Relaxed structures: C2/m Y2Si2O7(110) on P21/c TaON(11-1)

3 cells of Y2Si2O7(110) on 2 of TaON(11-1), with [1-12] along [1-10]; the film is strained by +2.6% and +2.0% in the plane and −2.0% along its normal. The learned potential PET-MAD placed the film on the substrate, for up to three pairs of terminations. DFT then relaxed up to 6 Å on each side of the interface, with the rest of the substrate held and the rest of the film rigid, and the same atoms of each slab alone.

The interface (48 N, 132 O, 24 Si, 48 Ta and 24 Y atoms), relaxed in r2SCAN+rVV10:
276
Lattice="3.1038 6.3443 0 -9.9837 6.3443 0 0 0 51.84" pbc="T T F"
O -2.454 2.143 6.527
O -5.894 8.487 6.527
N -8.797 7.661 6.825
N -2.254 7.661 6.825
N -0.789 4.385 6.869
N -4.229 10.729 6.869
Ta -0.675 2.36 7.294
O -4.319 6.479 7.283
O 2.225 6.479 7.283
Ta -4.115 8.705 7.294
Ta -8.816 5.789 7.537
Ta -2.272 5.789 7.537
O -3.643 4.214 7.576
O -7.082 10.558 7.576
Ta -5.612 5.063 7.841
Ta 0.931 5.063 7.841
Ta -7.324 8.532 7.872
Ta -0.78 8.532 7.872
N -6.977 6.487 8.307
N -0.433 6.487 8.307
N 0.81 3.153 8.544
N -2.63 9.498 8.544
O -1.77 2.341 8.892
O -5.21 8.686 8.892
O -9.12 6.031 9.468
O -2.576 6.031 9.468
N -5.262 5.365 9.857
N 1.282 5.365 9.857
N -7.422 8.365 10.042
N -0.878 8.365 10.042
Ta -7.118 6.264 10.347
Ta -0.575 6.264 10.347
Ta 1.175 3.397 10.588
O -0.844 4.272 10.558
Ta -2.264 9.741 10.588
O -4.284 10.617 10.558
Ta -2.145 2.723 10.815
Ta -5.585 9.067 10.815
O -0.136 1.862 10.9
O -3.576 8.206 10.9
Ta -3.874 6.247 11.087
Ta 2.67 6.247 11.087
N -3.525 4.136 11.343
N -6.965 10.48 11.343
N -5.728 7.131 11.571
N 0.815 7.131 11.571
O -8.43 6.415 11.902
O -1.886 6.415 11.902
O -5.666 3.72 12.575
O 0.877 3.72 12.575
N -1.811 3.007 12.909
N -5.251 9.351 12.909
N -4.021 6.002 13.139
N 2.523 6.002 13.139
Ta -3.676 3.895 13.396
Ta -7.116 10.239 13.396
O -7.386 8.262 13.627
O -0.843 8.262 13.627
Ta -5.396 7.424 13.67
Ta 1.147 7.424 13.67
O -6.71 5.863 13.915
O -0.166 5.863 13.915
Ta -8.7 6.702 13.872
Ta -2.156 6.702 13.872
Ta -0.436 3.886 14.145
Ta -3.876 10.23 14.145
N -0.091 1.779 14.402
N -3.531 8.123 14.402
N -2.301 4.774 14.633
N -5.741 11.119 14.633
O -4.99 4.061 14.967
O 1.554 4.061 14.967
O -5.666 7.71 15.639
O 0.877 7.71 15.639
N -8.355 6.997 15.973
N -1.811 6.997 15.973
N -0.581 3.648 16.204
N -4.021 9.992 16.204
Ta -0.237 1.541 16.461
Ta -3.676 7.885 16.461
Ta -1.956 5.069 16.735
O -3.946 5.908 16.692
O 2.597 5.908 16.692
Ta -5.396 11.414 16.735
Ta -5.26 4.348 16.936
Ta 1.284 4.348 16.936
O -3.27 3.509 16.979
O -6.71 9.853 16.979
Ta -6.98 7.876 17.21
Ta -0.436 7.876 17.21
N -6.635 5.769 17.467
N -0.091 5.769 17.467
N 1.139 2.42 17.698
N -2.301 8.764 17.698
O -1.55 1.707 18.032
O -4.99 8.051 18.032
O -2.226 5.356 18.704
O -5.666 11.7 18.704
N -4.896 4.654 19.041
N 1.601 4.655 19.028
N -7.126 7.625 19.268
N -0.585 7.634 19.273
Ta -6.762 5.533 19.492
Ta -0.249 5.529 19.559
O -0.54 3.555 19.736
O -3.956 9.905 19.68
Ta -8.518 9.06 19.787
Ta -1.968 9.069 19.799
O 0.163 1.149 20.041
Ta -1.831 1.977 20.016
O -3.256 7.502 20.049
Ta -5.267 8.37 19.995
Ta -7.01 11.858 20.239
Ta -3.495 5.522 20.296
N -3.197 3.405 20.543
N -6.656 9.77 20.48
N -5.367 6.398 20.757
N 1.119 6.391 20.808
O -8.067 5.68 21.052
O -1.509 5.738 21.208
O 1.124 3.119 21.706
O -2.316 9.451 21.738
N -4.899 8.686 22.036
N -1.499 2.199 22.107
N -7.137 11.607 22.266
N -3.678 5.279 22.353
Ta -3.345 3.197 22.598
Ta -6.738 9.595 22.585
Ta -5.042 6.762 22.733
O -7.014 7.556 22.666
Ta -8.334 6.034 22.93
Ta 1.576 6.655 22.917
Ta -1.847 5.912 23.246
O -0.409 7.5 23.249
Ta -0.06 3.046 23.316
Ta -3.529 9.366 23.422
N 0.335 1.042 23.464
O 0.247 5.125 23.477
N -3.343 7.418 23.649
N -1.923 3.994 23.734
O -6.264 5.523 23.717
N -5.305 10.526 23.656
O -4.748 3.221 24.014
O -8.032 9.553 24.042
O 1.778 6.558 25.138
O -0.136 2.737 25.449
O -1.78 6.23 25.396
O -5.561 7.814 25.438
O -3.755 9.781 25.573
Y 1.57 4.396 25.757
Y -0.99 8.433 25.78
Y -5.74 5.645 25.911
O -3.779 4.309 25.954
Si -0.7 1.375 26.167
Si -5.125 9.126 26.283
Si -2.722 5.41 26.476
O -6.469 10.049 26.661
O -2.096 1.759 26.942
O -3.838 6.353 27.206
O -9.573 7.032 27.184
O -1.684 4.732 27.505
O -6.9 6.418 27.671
O -1.726 8.565 27.823
O -4.553 8.907 27.839
O 0.956 4.524 27.886
Si -8.349 6.816 28.342
Si -0.498 4.737 28.615
Si -3.087 8.93 28.641
Y -7.065 10.181 28.942
Y -2.578 1.853 29.076
Y -4.852 6.147 29.115
O -8.264 8.223 29.184
O -6.002 4.083 29.283
O -5.677 11.914 29.331
O -0.534 6.189 29.353
O -0.97 3.468 29.541
O -3.398 7.782 29.768
O -1.18 0.874 30.621
O -3.473 5.103 30.621
O -5.767 9.333 30.621
O 1.424 4.521 30.674
O -6.267 6.636 30.674
O -0.869 8.751 30.674
Y 0.351 2.526 31.022
Y -1.942 6.755 31.022
Y -4.235 10.985 31.022
Si -3.932 3.803 31.517
Si 1.465 5.917 31.517
Si -6.226 8.032 31.517
O -5.379 4.087 32.223
O 0.018 6.202 32.223
O -7.673 8.317 32.223
O -2.787 3.584 32.665
O 2.61 5.699 32.665
O -5.08 7.814 32.665
O -0.194 3.084 33.107
O -7.885 5.199 33.107
O -2.488 7.314 33.107
Si -1.641 3.368 33.814
Si -3.934 7.598 33.814
Si -6.227 11.828 33.814
Y -5.925 4.645 34.308
Y -0.528 6.76 34.308
Y -8.219 8.874 34.308
O -2.102 2.07 34.711
O -1.602 4.766 34.656
O -4.395 6.299 34.711
O -9.292 6.88 34.656
O -3.895 8.995 34.656
O -6.688 10.529 34.711
O 0.354 3.13 35.949
O -4.543 3.712 35.896
O -7.336 5.245 35.949
O 0.854 5.827 35.896
O -1.939 7.36 35.949
O -6.836 7.942 35.896
Y -0.719 1.135 36.297
Y -3.012 5.364 36.297
Y -5.305 9.594 36.297
Si 0.395 4.526 36.793
Si -7.296 6.641 36.793
Si -1.899 8.756 36.793
O -1.052 4.811 37.498
O -8.742 6.926 37.498
O -3.345 9.041 37.498
O 1.54 4.308 37.941
O -6.15 6.422 37.941
O -0.753 8.537 37.941
O -1.264 1.693 38.383
O -3.558 5.923 38.383
O -5.851 10.152 38.383
Si -2.71 1.977 39.089
Si -5.004 6.207 39.089
Si -7.297 10.436 39.089
Y -1.598 5.368 39.583
Y -9.288 7.483 39.583
Y -3.891 9.598 39.583
O -2.671 3.374 39.932
O -4.965 7.604 39.932
O -7.258 11.833 39.932
O -5.465 4.908 39.986
O -0.068 7.023 39.986
O -7.758 9.138 39.986
O -0.231 4.424 41.088
O -7.922 6.539 41.088
O -2.525 8.654 41.088
O -0.648 1.719 41.31
O -2.941 5.949 41.31
O -5.235 10.178 41.31
Y -4.092 3.944 41.564
Y 1.305 6.059 41.564
Y -6.385 8.174 41.564
Si -0.6 3.163 42.075
Si -8.291 5.278 42.075
Si -2.893 7.393 42.075
O -2.073 3.399 42.777
O -4.366 7.629 42.777
O -6.659 11.858 42.777
O 0.634 3.193 43.149
O -7.056 5.308 43.149
O -1.659 7.423 43.149
O -4.686 4.212 43.705
O 0.711 6.327 43.705
O -6.979 8.442 43.705
Si -6.124 4.736 44.404
Si -0.727 6.85 44.404
Si -8.417 8.965 44.404
Y -2.799 3.824 44.748
Y 2.598 5.939 44.748
Y -5.092 8.054 44.748
O -1.557 5.62 45.063
O -9.247 7.735 45.063
O -3.85 9.85 45.063
O -5.635 6.006 45.298
O -0.238 8.121 45.298
O -7.928 10.236 45.298

The strained slab of C2/m Y2Si2O7(110) alone (84 O, 24 Si and 24 Y atoms), relaxed in r2SCAN+rVV10:
132
Lattice="3.1038 6.3443 0 -9.9837 6.3443 0 0 0 33.6" pbc="T T F"
O -3.313 4.002 6.824
O 2.083 6.117 6.825
O -5.607 8.232 6.824
O 0.314 2.258 7.056
O -1.979 6.486 7.056
O -4.273 10.717 7.056
Y 1.544 4.066 7.349
Y -6.147 6.181 7.349
Y -0.749 8.295 7.349
Si -0.529 1.04 7.716
Si -2.823 5.269 7.716
Si -5.117 9.499 7.716
O -1.964 1.582 8.402
O -4.258 5.812 8.401
O -6.551 10.042 8.402
O -1.909 4.698 8.982
O -9.598 6.813 8.981
O -4.202 8.928 8.981
O 0.81 4.496 9.316
O -6.88 6.61 9.316
O -1.483 8.725 9.316
Si -0.653 4.733 10.033
Si -8.343 6.848 10.033
Si -2.947 8.963 10.033
Y -2.551 1.844 10.542
Y -4.844 6.073 10.542
Y -7.138 10.303 10.542
O -5.997 4.064 10.791
O -0.6 6.179 10.791
O -8.29 8.294 10.791
O -1.017 3.475 11.026
O -8.708 5.59 11.025
O -3.31 7.704 11.025
O -1.18 0.876 12.118
O -3.474 5.106 12.118
O -5.767 9.336 12.118
O 1.423 4.524 12.171
O -6.267 6.639 12.171
O -0.87 8.754 12.171
Y 0.351 2.529 12.519
Y -1.942 6.758 12.519
Y -4.236 10.988 12.519
Si -3.933 3.805 13.015
Si 1.464 5.92 13.015
Si -6.226 8.035 13.015
O -5.38 4.09 13.72
O 0.017 6.205 13.72
O -7.673 8.32 13.72
O -2.787 3.587 14.163
O 2.61 5.702 14.163
O -5.081 7.816 14.163
O -0.195 3.087 14.604
O -7.885 5.202 14.604
O -2.488 7.316 14.604
Si -1.641 3.371 15.311
Si -3.934 7.601 15.311
Si -6.228 11.83 15.311
Y -5.926 4.648 15.805
Y -0.529 6.762 15.805
Y -8.219 8.877 15.805
O -2.102 2.073 16.209
O -1.602 4.768 16.154
O -4.395 6.302 16.209
O -9.292 6.883 16.154
O -3.895 8.998 16.154
O -6.689 10.532 16.209
O 0.353 3.133 17.446
O -4.544 3.715 17.394
O -7.337 5.248 17.446
O 0.854 5.83 17.394
O -1.94 7.363 17.446
O -6.837 7.944 17.394
Y -0.719 1.137 17.794
Y -3.012 5.367 17.794
Y -5.306 9.597 17.794
Si 0.394 4.529 18.29
Si -7.296 6.644 18.29
Si -1.899 8.759 18.29
O -1.052 4.814 18.996
O -8.743 6.929 18.996
O -3.346 9.043 18.996
O 1.54 4.311 19.438
O -6.15 6.425 19.438
O -0.753 8.54 19.438
O -1.265 1.696 19.88
O -3.558 5.925 19.88
O -5.851 10.155 19.88
Si -2.711 1.98 20.587
Si -5.004 6.21 20.587
Si -7.297 10.439 20.587
Y -1.599 5.371 21.08
Y -9.289 7.486 21.08
Y -3.892 9.601 21.08
O -2.672 3.377 21.429
O -4.965 7.607 21.429
O -7.259 11.836 21.429
O -5.465 4.911 21.484
O -0.068 7.026 21.484
O -7.759 9.141 21.484
O -0.232 4.427 22.585
O -7.922 6.542 22.585
O -2.525 8.657 22.585
O -0.648 1.722 22.808
O -2.942 5.952 22.808
O -5.235 10.181 22.808
Y -4.092 3.947 23.061
Y 1.305 6.062 23.061
Y -6.385 8.176 23.061
Si -0.601 3.166 23.572
Si -8.291 5.281 23.572
Si -2.894 7.396 23.572
O -2.073 3.402 24.274
O -4.366 7.632 24.274
O -6.66 11.861 24.274
O 0.633 3.196 24.646
O -7.057 5.311 24.646
O -1.66 7.425 24.646
O -4.686 4.215 25.202
O 0.711 6.33 25.202
O -6.979 8.445 25.202
Si -6.125 4.738 25.901
Si -0.727 6.853 25.901
Si -8.418 8.968 25.901
Y -2.8 3.827 26.245
Y 2.598 5.942 26.245
Y -5.093 8.056 26.245
O -1.557 5.623 26.561
O -9.247 7.738 26.561
O -3.85 9.853 26.561
O -5.635 6.009 26.795
O -0.238 8.124 26.795
O -7.929 10.238 26.795
